Relaxed structures: Pm-3m YZn(111) on Pm-3m ScAl3(111)

4 cells of YZn(111) on 3 of ScAl3(111), with [1-10] along [1-21]; the film is strained by −0.6% and −0.6% in the plane and +0.5% along its normal. The learned potential PET-MAD placed the film on the substrate, for up to three pairs of terminations. DFT then relaxed up to 6 Å on each side of the interface, with the rest of the substrate held and the rest of the film rigid, and the same atoms of each slab alone.

The interface (45 Al, 15 Sc, 24 Y and 24 Zn atoms), relaxed in r2SCAN+rVV10:
108
Lattice="0 9.9926 0 -8.6538 -4.9963 0 0 0 35.84" pbc="T T F"
Al -7.195 -4.149 6.633
Al -5.771 -1.688 6.634
Al -7.231 0.847 6.635
Al -4.311 0.848 6.633
Al -1.462 0.847 6.635
Al -2.887 3.308 6.634
Al -4.347 5.843 6.635
Al -1.426 5.844 6.633
Al -0.002 8.304 6.634
Sc -2.889 -1.661 6.719
Sc -5.774 3.335 6.719
Sc -0.005 3.335 6.719
Al -7.203 -2.502 9.035
Al -4.34 -2.502 9.035
Al -2.888 0.013 9.033
Al -7.224 2.494 9.035
Al -4.318 2.494 9.035
Al -1.455 2.494 9.035
Al -5.772 5.01 9.033
Al -0.003 5.01 9.033
Al -1.434 7.49 9.035
Sc -5.772 0.001 9.097
Sc -0.003 0.001 9.097
Sc -2.888 4.997 9.097
Sc -5.769 -3.331 11.414
Al -7.212 -0.833 11.414
Al -4.327 -0.833 11.414
Al -1.442 -0.833 11.414
Al -5.769 1.665 11.414
Sc -2.885 1.665 11.414
Al 0 1.665 11.414
Al -7.212 4.164 11.414
Al -4.327 4.164 11.414
Al -1.442 4.164 11.414
Al -2.885 6.662 11.414
Sc 0 6.662 11.414
Sc -5.765 3.332 13.735
Al -7.218 -4.16 13.772
Al -5.769 -1.678 13.802
Al -7.216 0.835 13.78
Al -4.315 0.841 13.768
Al -1.459 0.841 13.805
Al -2.886 3.334 13.777
Sc 0.001 3.333 13.794
Al -4.343 5.843 13.773
Al -1.431 5.839 13.803
Sc -2.885 8.325 13.765
Al -0.003 8.314 13.765
Sc -5.724 0.022 16.105
Al -7.24 2.443 16.119
Al -4.257 2.501 16.111
Al -5.804 5.049 16.116
Sc -2.924 5.024 16.107
Sc 0 9.941 16.106
Al -7.239 -2.506 16.221
Al -4.397 -2.51 16.16
Al -8.631 -0.029 16.232
Al -2.864 0.074 16.157
Al -1.428 2.533 16.226
Al -1.388 7.436 16.158
Zn -5.76 3.332 18.085
Zn -5.793 -1.694 18.289
Zn -1.437 0.867 18.293
Zn -1.406 5.817 18.293
Y -2.882 -1.662 18.761
Y -7.194 0.903 19.01
Y -2.938 3.307 19.012
Y -7.142 5.794 19.005
Zn -8.649 -1.663 20.011
Zn -4.257 0.747 20.017
Zn -4.268 5.928 20.003
Zn -0.102 8.329 19.992
Y -5.762 3.328 21.145
Y -5.756 -1.668 21.162
Y -1.446 0.839 21.166
Y -1.423 5.837 21.166
Zn -2.876 -1.658 22.031
Zn -7.208 -4.16 22.16
Zn -7.195 0.825 22.167
Zn -2.87 3.34 22.16
Y -4.319 5.821 23.146
Y -8.647 -1.667 23.166
Y -4.317 0.838 23.157
Y -8.643 3.34 23.152
Zn -5.763 -1.668 24.177
Zn -1.436 0.83 24.177
Zn -5.763 3.328 24.177
Zn -1.436 5.826 24.177
Y -7.207 0.829 25.179
Y -2.88 3.327 25.179
Y -7.207 5.825 25.179
Y -2.88 8.323 25.179
Zn -8.646 -1.667 26.241
Zn -4.319 0.831 26.241
Zn -8.646 3.329 26.241
Zn -4.319 5.827 26.241
Y -5.762 -1.669 27.267
Y -1.435 0.829 27.267
Y -5.762 3.328 27.267
Y -1.435 5.826 27.267
Zn -7.205 0.828 28.314
Zn -2.878 3.326 28.314
Zn -7.205 5.825 28.314
Zn -2.878 8.323 28.314
Y -8.649 -1.666 29.219
Y -4.322 0.832 29.219
Y -8.649 3.33 29.219
Y -4.322 5.828 29.219

The strained slab of Pm-3m YZn(111) alone (24 Y and 24 Zn atoms), relaxed in r2SCAN+rVV10:
48
Lattice="0 9.9926 0 -8.6538 -4.9963 0 0 0 24" pbc="T T F"
Zn -5.76 -1.648 6.561
Zn -1.433 0.85 6.561
Zn -5.76 3.348 6.561
Zn -1.433 5.846 6.561
Y -7.205 -4.151 7.27
Y -2.878 -1.653 7.27
Y -7.205 0.845 7.27
Y -2.878 3.344 7.27
Zn -8.647 -1.651 8.096
Zn -4.32 0.847 8.096
Zn -8.647 3.345 8.096
Zn -4.32 5.843 8.096
Y -5.762 -1.65 9.341
Y -1.435 0.848 9.341
Y -5.762 3.346 9.341
Y -1.435 5.845 9.341
Zn -7.205 -4.149 10.341
Zn -2.878 -1.651 10.341
Zn -7.205 0.847 10.341
Zn -2.878 3.345 10.341
Y -8.644 -1.645 11.365
Y -4.317 0.853 11.365
Y -8.644 3.352 11.365
Y -4.317 5.85 11.365
Zn -5.761 -1.647 12.386
Zn -1.434 0.851 12.386
Zn -5.761 3.35 12.386
Zn -1.434 5.848 12.386
Y -7.205 -4.146 13.388
Y -2.878 -1.647 13.388
Y -7.205 0.851 13.388
Y -2.878 3.349 13.388
Zn -8.644 -1.645 14.451
Zn -4.317 0.853 14.451
Zn -8.644 3.351 14.451
Zn -4.317 5.849 14.451
Y -5.761 -1.647 15.476
Y -1.434 0.851 15.476
Y -5.761 3.349 15.476
Y -1.434 5.847 15.476
Zn -7.203 -4.146 16.523
Zn -2.876 -1.648 16.523
Zn -7.203 0.85 16.523
Zn -2.876 3.348 16.523
Y -8.648 -1.645 17.428
Y -4.321 0.853 17.428
Y -8.648 3.352 17.428
Y -4.321 5.85 17.428

The interface (45 Al, 15 Sc, 24 Y and 24 Zn atoms), relaxed in r2SCAN+rVV10:
108
Lattice="0 9.9926 0 -8.6538 -4.9963 0 0 0 35.84" pbc="T T F"
Al -7.195 -4.149 6.525
Al -5.771 -1.688 6.526
Al -7.231 0.847 6.527
Al -4.311 0.848 6.525
Al -1.462 0.847 6.527
Al -2.887 3.308 6.526
Al -4.347 5.843 6.527
Al -1.426 5.844 6.525
Al -0.002 8.304 6.526
Sc -2.889 -1.661 6.612
Sc -5.774 3.335 6.612
Sc -0.005 3.335 6.612
Al -7.203 -2.502 8.927
Al -4.34 -2.502 8.927
Al -2.888 0.013 8.925
Al -7.224 2.494 8.927
Al -4.318 2.494 8.927
Al -1.455 2.494 8.927
Al -5.772 5.01 8.925
Al -0.003 5.01 8.925
Al -1.434 7.49 8.927
Sc -5.772 0.001 8.989
Sc -0.003 0.001 8.989
Sc -2.888 4.997 8.989
Sc -5.769 -3.331 11.306
Al -7.212 -0.833 11.306
Al -4.327 -0.833 11.306
Al -1.442 -0.833 11.306
Al -5.769 1.665 11.306
Sc -2.885 1.665 11.306
Al 0 1.665 11.306
Al -7.212 4.164 11.306
Al -4.327 4.164 11.306
Al -1.442 4.164 11.306
Al -2.885 6.662 11.306
Sc 0 6.662 11.306
Al -5.772 -1.614 13.619
Al -7.176 0.803 13.628
Al -4.389 0.796 13.6
Al -1.494 0.862 13.616
Al -8.648 3.28 13.623
Al -2.881 3.396 13.599
Al -7.161 5.845 13.614
Al -4.279 5.813 13.616
Al -1.471 5.81 13.63
Sc -2.842 -1.638 13.831
Sc -5.788 3.346 13.841
Sc 0 3.271 13.811
Sc -0.014 0.02 15.74
Al -3.958 2.261 15.74
Al -4.645 -2.65 15.764
Al -8.634 0.29 15.781
Sc -2.891 4.99 16.128
Sc -5.758 0.009 16.176
Al -1.422 7.545 16.743
Al -7.232 2.53 16.85
Al -1.38 2.482 16.799
Al -5.832 4.993 16.773
Al -7.239 -2.505 16.894
Al -2.848 -0.025 16.919
Y -4.295 2.595 18.476
Y -8.642 4.986 18.476
Y -0.091 5.028 18.528
Y -4.276 7.415 18.506
Zn -5.762 0.008 19.455
Zn -1.45 2.511 19.548
Zn -1.446 7.507 19.544
Zn -5.761 4.995 19.557
Y -7.185 -2.447 20.506
Y -2.933 0.017 20.504
Y -7.178 2.461 20.514
Y -2.881 5.006 20.643
Zn -8.639 -4.975 21.529
Zn -4.329 2.505 21.549
Zn -4.322 -2.46 21.556
Zn -8.631 0.007 21.57
Y -5.765 0.011 22.557
Y -1.43 2.497 22.56
Y -5.774 5.011 22.562
Y -1.426 7.52 22.554
Zn -7.211 -2.484 23.553
Zn -2.883 0.004 23.55
Zn -7.202 2.507 23.552
Zn -2.873 5.009 23.604
Y -8.65 -4.988 24.597
Y -4.323 -2.49 24.597
Y -8.65 0.008 24.597
Y -4.323 2.506 24.597
Zn -5.763 0.009 25.626
Zn -1.435 2.507 25.626
Zn -5.763 5.005 25.626
Zn -1.435 7.503 25.626
Y -7.208 -2.491 26.622
Y -2.881 0.007 26.622
Y -7.208 2.505 26.622
Y -2.881 5.003 26.622
Zn -8.649 -4.987 27.794
Zn -4.322 -2.489 27.794
Zn -8.649 0.01 27.794
Zn -4.322 2.508 27.794
Y -5.765 0.008 28.73
Y -1.438 2.506 28.73
Y -5.765 5.004 28.73
Y -1.438 7.503 28.73
Zn -7.208 -2.491 29.375
Zn -2.881 0.007 29.375
Zn -7.208 2.506 29.375
Zn -2.881 5.004 29.375

The strained slab of Pm-3m YZn(111) alone (24 Y and 24 Zn atoms), relaxed in r2SCAN+rVV10:
48
Lattice="0 9.9926 0 -8.6538 -4.9963 0 0 0 24" pbc="T T F"
Y -4.337 2.532 6.568
Y -8.632 4.969 6.568
Y -0.004 5.035 6.567
Y -4.29 7.478 6.569
Zn -5.754 0.006 7.483
Zn -1.428 2.505 7.478
Zn -5.76 5.012 7.511
Zn -1.431 7.507 7.516
Y -7.203 -2.479 8.563
Y -2.874 0.022 8.569
Y -7.195 2.502 8.587
Y -2.867 4.999 8.585
Zn -8.635 -4.977 9.572
Zn -4.311 -2.48 9.572
Zn -8.638 0.016 9.573
Zn -4.311 2.515 9.571
Y -5.753 0.015 10.633
Y -1.425 2.514 10.634
Y -5.753 5.016 10.633
Y -1.428 7.514 10.635
Zn -7.197 -2.487 11.619
Zn -2.872 0.011 11.622
Zn -7.2 2.513 11.626
Zn -2.871 5.012 11.625
Y -8.641 -4.983 12.656
Y -4.314 -2.485 12.656
Y -8.641 0.013 12.656
Y -4.314 2.511 12.656
Zn -5.754 0.015 13.685
Zn -1.427 2.513 13.685
Zn -5.754 5.011 13.685
Zn -1.427 7.509 13.685
Y -7.2 -2.486 14.681
Y -2.873 0.012 14.681
Y -7.2 2.51 14.681
Y -2.873 5.009 14.681
Zn -8.641 -4.981 15.852
Zn -4.314 -2.483 15.852
Zn -8.641 0.015 15.852
Zn -4.314 2.513 15.852
Y -5.757 0.013 16.789
Y -1.43 2.512 16.789
Y -5.757 5.01 16.789
Y -1.43 7.508 16.789
Zn -7.2 -2.485 17.434
Zn -2.873 0.013 17.434
Zn -7.2 2.511 17.434
Zn -2.873 5.009 17.434
